Relaxed structures: Fm-3m ScAs(100) on I4/mcm Zr2Ni(110)

5 cells of ScAs(100) on 3 of Zr2Ni(110), with [001] along [1-1-1]; the film is strained by −0.4% and −3.9% in the plane and +1.0% along its normal. The learned potential PET-MAD placed the film on the substrate, for up to three pairs of terminations. DFT then relaxed up to 6 Å on each side of the interface, with the rest of the substrate held and the rest of the film rigid, and the same atoms of each slab alone.

The interface (25 As, 18 Ni, 25 Sc and 36 Zr atoms), relaxed in r2SCAN+rVV10:
104
Lattice="-2.6175 4.5614 0 -13.0875 -4.5614 0 0 0 40.32" pbc="T T F"
Zr -13.09 -2.277 7.408
Zr -7.855 -2.277 7.408
Zr -5.237 2.284 7.408
Ni -14.4 0.001 8.047
Ni -11.784 0.004 8.048
Ni -9.165 0.001 8.047
Ni -6.549 0.004 8.048
Ni -3.93 0.001 8.047
Ni -1.314 0.004 8.048
Zr -10.472 -2.28 8.883
Zr -7.854 2.281 8.883
Zr -2.619 2.281 8.883
Zr -13.093 -3.772 10.299
Zr -13.094 -0.789 10.302
Zr -7.859 -0.789 10.302
Zr -2.624 -0.789 10.302
Zr -10.475 0.789 10.299
Zr -5.24 0.789 10.299
Zr -10.471 -2.279 11.83
Zr -7.853 2.283 11.83
Zr -2.618 2.283 11.83
Ni -14.396 0 12.625
Ni -11.779 0 12.625
Ni -9.161 0 12.625
Ni -6.544 0 12.625
Ni -3.926 0 12.625
Ni -1.309 0 12.625
Zr -13.088 -2.281 13.408
Zr -7.853 -2.281 13.408
Zr -5.235 2.281 13.408
Zr -10.456 -0.766 14.932
Zr -5.259 -0.806 14.918
Zr -13.07 0.806 14.922
Zr -7.873 0.759 14.93
Zr -2.629 0.784 14.895
Zr -2.603 3.78 14.898
Zr -13.069 -2.242 16.365
Zr -5.268 2.242 16.362
Zr -7.856 -2.288 16.482
Ni -3.937 -0.051 17.104
Ni -14.397 0.05 17.127
Ni -1.319 -0.01 17.126
Ni -6.54 -0.062 17.201
Ni -11.793 0.051 17.212
Ni -9.164 -0.007 17.283
Zr -2.618 2.275 17.958
Zr -10.522 -2.199 18.223
Zr -7.822 2.183 18.248
Zr -13.13 -3.68 19.243
Zr -2.662 -0.928 19.256
Zr -13.229 -0.824 19.308
Zr -5.08 0.843 19.269
Zr -7.727 -0.811 19.437
Zr -10.594 0.779 19.452
As -5.463 -0.921 21.324
As -12.719 0.852 21.451
As -13.773 -2.729 21.735
As -4.454 2.714 21.714
As -9.108 -0.021 21.769
Sc -11.386 -1.455 21.919
Sc -6.819 1.389 21.919
Sc -15.165 -0.523 22.019
Sc -3.053 0.517 22.004
Sc -7.784 -2.298 22.141
Sc -13.799 -2.752 24.622
As -11.451 -1.399 24.59
As -15.126 -0.483 24.631
Sc -9.109 -0.022 24.638
As -3.099 0.451 24.623
Sc -12.77 0.872 24.649
As -6.765 1.356 24.584
Sc -4.425 2.721 24.615
As -7.796 -2.299 24.696
Sc -5.442 -0.913 24.675
As -13.821 -2.755 27.366
Sc -7.801 -2.299 27.366
Sc -11.465 -1.387 27.366
As -5.445 -0.931 27.366
Sc -15.13 -0.475 27.366
As -9.11 -0.019 27.366
Sc -3.089 0.438 27.366
As -12.774 0.894 27.366
Sc -6.754 1.35 27.366
As -4.398 2.718 27.366
Sc -13.819 -2.752 30.126
As -7.803 -2.298 30.103
As -11.468 -1.386 30.103
Sc -5.443 -0.927 30.126
As -15.132 -0.473 30.103
Sc -9.107 -0.015 30.126
As -3.092 0.439 30.103
Sc -12.772 0.898 30.126
As -6.756 1.351 30.103
Sc -4.396 2.722 30.126
Sc -7.804 -2.294 32.763
Sc -11.468 -1.382 32.763
Sc -15.133 -0.47 32.763
Sc -3.092 0.443 32.763
Sc -6.756 1.355 32.763
As -13.822 -2.752 32.962
As -5.446 -0.928 32.962
As -9.11 -0.016 32.962
As -12.775 0.897 32.962
As -4.399 2.721 32.962

The strained slab of Fm-3m ScAs(100) alone (25 As and 25 Sc atoms), relaxed in r2SCAN+rVV10:
50
Lattice="-2.6175 4.5614 0 -13.0875 -4.5614 0 0 0 25.6" pbc="T T F"
As -13.83 -2.757 7.208
As -5.455 -0.932 7.207
As -9.12 -0.019 7.209
As -12.784 0.893 7.208
As -4.407 2.718 7.207
Sc -7.814 -2.297 7.405
Sc -11.477 -1.386 7.405
Sc -15.142 -0.475 7.405
Sc -3.101 0.439 7.405
Sc -6.765 1.352 7.404
Sc -13.831 -2.757 10.037
Sc -5.455 -0.933 10.039
Sc -9.12 -0.021 10.037
Sc -12.784 0.892 10.038
Sc -4.407 2.715 10.04
As -7.811 -2.301 10.063
As -11.476 -1.389 10.063
As -15.141 -0.477 10.063
As -3.1 0.435 10.062
As -6.764 1.348 10.062
As -13.829 -2.758 12.798
Sc -7.809 -2.302 12.798
Sc -11.473 -1.39 12.798
As -5.453 -0.934 12.798
Sc -15.138 -0.478 12.798
As -9.117 -0.021 12.798
Sc -3.097 0.435 12.798
As -12.782 0.891 12.798
Sc -6.762 1.347 12.798
As -4.406 2.715 12.798
As -7.811 -2.301 15.535
As -11.476 -1.388 15.535
As -15.14 -0.476 15.535
As -3.1 0.436 15.535
As -6.764 1.348 15.535
Sc -13.827 -2.754 15.558
Sc -5.451 -0.93 15.558
Sc -9.115 -0.018 15.558
Sc -12.78 0.895 15.558
Sc -4.404 2.719 15.558
Sc -7.811 -2.297 18.195
Sc -11.476 -1.385 18.195
Sc -15.14 -0.473 18.195
Sc -3.1 0.44 18.195
Sc -6.764 1.352 18.195
As -13.829 -2.755 18.393
As -5.453 -0.931 18.393
As -9.118 -0.019 18.393
As -12.782 0.894 18.393
As -4.406 2.718 18.393

The interface (25 As, 18 Ni, 25 Sc and 36 Zr atoms), relaxed in r2SCAN+rVV10:
104
Lattice="-2.6175 4.5614 0 -13.0875 -4.5614 0 0 0 38.4" pbc="T T F"
Zr -13.089 -3.688 6.658
Zr -13.088 -0.853 6.679
Zr -7.853 -0.853 6.679
Zr -2.618 -0.853 6.679
Zr -10.472 0.874 6.658
Zr -5.237 0.874 6.658
Zr -10.471 -2.273 7.829
Zr -7.854 2.288 7.829
Zr -2.619 2.288 7.829
Ni -14.398 0.007 8.774
Ni -11.778 0.006 8.774
Ni -9.163 0.007 8.774
Ni -6.543 0.006 8.774
Ni -3.928 0.007 8.774
Ni -1.308 0.006 8.774
Zr -13.09 -2.278 9.549
Zr -7.855 -2.278 9.549
Zr -5.237 2.284 9.549
Zr -10.472 -0.784 11.055
Zr -5.237 -0.784 11.055
Zr -13.091 0.785 11.055
Zr -7.856 0.785 11.055
Zr -2.621 0.785 11.055
Zr -2.62 3.777 11.055
Zr -13.088 -2.281 12.571
Zr -7.853 -2.281 12.571
Zr -5.235 2.281 12.571
Ni -14.396 0 13.355
Ni -11.779 0 13.355
Ni -9.161 0 13.355
Ni -6.544 0 13.355
Ni -3.926 0 13.355
Ni -1.309 0 13.355
Zr -10.472 -2.291 14.098
Zr -7.851 2.3 14.133
Zr -2.618 2.265 14.148
Zr -7.836 -0.73 15.588
Zr -10.486 0.767 15.648
Zr -13.086 -3.845 15.651
Zr -13.101 -0.798 15.65
Zr -2.613 -0.766 15.694
Zr -5.226 0.766 15.657
Zr -10.471 -2.356 17.029
Zr -2.508 2.223 17.154
Zr -7.875 2.408 17.185
Ni -9.253 0.111 17.88
Ni -6.667 0.097 18.046
Ni -14.324 -0.104 18.191
Ni -1.26 -0.077 18.201
Ni -11.742 0.042 18.214
Ni -3.821 -0.064 18.26
Zr -12.9 -2.352 18.356
Zr -7.985 -2.12 18.39
Zr -5.153 2.171 18.38
As -7.285 1.783 20.144
As -13.104 -4.446 20.3
As -11.981 -0.923 20.541
As -3.713 1.051 20.504
Sc -10.626 -3.205 20.67
Sc -5.954 -0.491 20.666
Sc -9.611 0.362 20.695
Sc -1.411 2.392 20.802
As -8.293 -1.865 20.928
Sc -4.993 3.403 20.899
As -10.72 -3.174 23.392
As -14.391 -2.226 23.427
Sc -12.011 -0.883 23.422
As -5.984 -0.426 23.377
As -9.636 0.471 23.419
Sc -3.674 0.976 23.439
Sc -13.068 -4.494 23.458
Sc -8.338 -1.813 23.539
Sc -7.306 1.846 23.471
As -4.97 3.259 23.477
As -13.066 -4.525 26.18
Sc -10.71 -3.157 26.18
Sc -14.374 -2.244 26.18
As -8.354 -1.788 26.18
As -12.019 -0.876 26.18
Sc -5.998 -0.42 26.18
Sc -9.663 0.492 26.18
As -3.643 0.949 26.18
As -7.307 1.861 26.18
Sc -4.951 3.229 26.18
Sc -13.063 -4.521 28.94
As -10.712 -3.155 28.917
As -14.377 -2.243 28.917
Sc -8.352 -1.784 28.94
Sc -12.016 -0.872 28.94
As -6.001 -0.418 28.917
As -9.665 0.494 28.917
Sc -3.64 0.952 28.94
Sc -7.305 1.865 28.94
As -4.954 3.231 28.917
Sc -10.713 -3.152 31.577
Sc -14.377 -2.24 31.577
Sc -6.001 -0.415 31.577
Sc -9.666 0.497 31.577
Sc -4.954 3.234 31.577
As -13.066 -4.522 31.775
As -8.355 -1.785 31.775
As -12.019 -0.873 31.775
As -3.643 0.951 31.775
As -7.308 1.864 31.775
